Relaxed structures from a DFT study of gaseous AgCl(C2H4); name: chloro(ethylene)silver

They can include metastable forms and fragments. An ion may have rearranged or come apart. Learned potentials proposed many of the starting structures.

The neutral form of AgCl(C2H4) (1 Ag, 2 C, 1 Cl and 4 H atoms, singlet), relaxed in ωB97X-D3(BJ):
8
pbc="F F F"
Ag -0.494 -0.884 0.94
Cl -1.323 -2.343 2.488
C -0.033 1.016 -0.226
C 0.604 -0.004 -0.85
H -1.017 1.343 -0.544
H 0.475 1.631 0.51
H 1.641 -0.235 -0.633
H 0.148 -0.525 -1.685

The cation of AgCl(C2H4) (1 Ag, 2 C, 1 Cl and 4 H atoms, charge +1, doublet), relaxed in ωB97X-D3(BJ):
8
pbc="F F F"
Ag -0.473 -1.105 0.747
Cl -1.256 -2.981 2.029
C 0.006 1.068 0.019
C 0.539 0.219 -0.893
H -0.985 1.492 -0.119
H 0.603 1.461 0.838
H 1.578 -0.093 -0.832
H -0.01 -0.061 -1.789

The anion of AgCl(C2H4) (1 Ag, 2 C, 1 Cl and 4 H atoms, charge -1, doublet), relaxed in ωB97X-D3(BJ):
8
pbc="F F F"
Ag -0.739 -0.72 1.228
Cl -1.396 -2.531 2.628
C -0.092 0.84 -0.104
C 0.739 0.132 -1.06
H -0.995 1.285 -0.53
H 0.442 1.576 0.502
H 1.759 -0.14 -0.803
H 0.283 -0.442 -1.862
